Relaxed point defects in Hf3InN (Cmcm)

Each is one defect in a periodic cell, named by the atoms that it adds and removes. Nearby atoms may have rearranged, and its site needn't be the most stable one. Unless it was free, the lattice is the bulk crystal's, which may come from another functional.

One Hf vacancy (Hf35In12N12), relaxed in r2SCAN:
59
Lattice="-9.9741 0 0 4.9871 5.876 9.0576 0 23.504 18.1152" pbc="T T T"
Hf -6.662 4.413 4.171
Hf -3.312 4.413 4.171
Hf 0 4.45 4.261
N -4.987 5.848 4.515
N -8.308 5.871 4.547
N -1.666 5.871 4.547
Hf -1.684 5.445 6.807
Hf 1.684 5.445 6.807
Hf -4.987 5.464 6.785
In -4.987 8.883 6.85
Hf -3.321 7.278 8.708
Hf 0 7.301 8.711
Hf 3.321 7.278 8.708
Hf -8.295 10.34 9.354
Hf -1.679 10.34 9.354
In -3.444 8.843 11.247
In 3.444 8.843 11.247
In 0 8.785 11.291
Hf -6.626 12.085 11.279
Hf -3.348 12.085 11.279
Hf 0 12.153 11.321
In -8.284 14.639 11.349
In -4.987 14.616 11.31
In -1.69 14.639 11.349
Hf -6.646 16.201 13.268
Hf -3.328 16.201 13.268
Hf 0 16.185 13.267
N -8.319 17.629 13.597
N -1.655 17.629 13.597
Hf -4.987 13.183 13.924
Hf -1.652 13.166 13.922
Hf 1.652 13.166 13.922
In -3.311 14.731 15.857
In 3.311 14.731 15.857
Hf -4.987 17.241 15.855
Hf -1.699 17.224 15.86
Hf 1.699 17.224 15.86
Hf 0 18.899 17.817
Hf -6.614 19.143 17.794
Hf -3.36 19.143 17.794
N -4.987 17.653 18.118
N -1.754 17.695 18.087
N 1.754 17.695 18.087
N -6.645 23.511 18.132
N -3.329 23.511 18.132
N 0 23.488 18.114
Hf -8.301 22.059 18.45
Hf -4.987 22.061 18.481
Hf -1.673 22.059 18.45
Hf -6.67 23.945 20.393
Hf -3.304 23.945 20.393
Hf 0 23.888 20.38
N 0 23.518 22.646
Hf -4.987 24.945 22.942
Hf -1.659 24.956 22.966
Hf 1.659 24.956 22.966
In -3.369 26.46 24.917
In 0 26.485 24.904
In 3.369 26.46 24.917

One In vacancy (Hf36In11N12), relaxed in r2SCAN:
59
Lattice="-9.9741 0 0 4.9871 5.876 9.0576 0 23.504 18.1152" pbc="T T T"
In -8.289 2.925 2.264
In -4.987 2.909 2.264
In -1.685 2.925 2.264
Hf -6.649 4.45 4.22
Hf -3.325 4.45 4.22
Hf 0 4.452 4.197
N -8.308 5.875 4.534
N -1.666 5.875 4.534
Hf -4.987 5.487 6.809
Hf -1.66 5.468 6.805
Hf 1.66 5.468 6.805
Hf -3.318 7.3 8.726
Hf 0 7.298 8.733
Hf 3.318 7.3 8.726
Hf -8.312 10.326 9.367
Hf -4.987 10.328 9.389
Hf -1.662 10.326 9.367
Hf 0 12.142 11.322
Hf -6.627 12.203 11.322
Hf -3.347 12.203 11.322
In -8.327 14.625 11.322
In -1.648 14.625 11.322
Hf -6.609 16.166 13.164
Hf -3.366 16.166 13.164
Hf 0 16.189 13.253
N 0 11.768 13.597
N -8.289 17.598 13.569
N -1.685 17.598 13.569
Hf -4.987 13.198 13.88
Hf -1.688 13.204 13.903
Hf 1.688 13.204 13.903
In -3.327 14.74 15.84
In 0 14.72 15.848
In 3.327 14.74 15.84
Hf -4.987 17.239 15.835
Hf -1.66 17.22 15.839
Hf 1.66 17.22 15.839
Hf -3.299 19.08 17.798
Hf 0 19.074 17.822
Hf 3.299 19.08 17.798
N -4.987 17.644 18.104
N -1.666 17.627 18.109
N 1.666 17.627 18.109
N -6.672 23.474 18.132
N -3.302 23.474 18.132
N 0 23.506 18.148
Hf -4.987 22.065 18.449
Hf -1.621 22.042 18.538
Hf 1.621 22.042 18.538
Hf -6.644 23.913 20.38
Hf -3.33 23.913 20.38
Hf 0 23.995 20.38
N 0 23.506 22.611
Hf -4.987 24.926 22.969
Hf -1.669 24.928 22.975
Hf 1.669 24.928 22.975
In -3.327 26.492 24.919
In 0 26.472 24.912
In 3.327 26.492 24.919
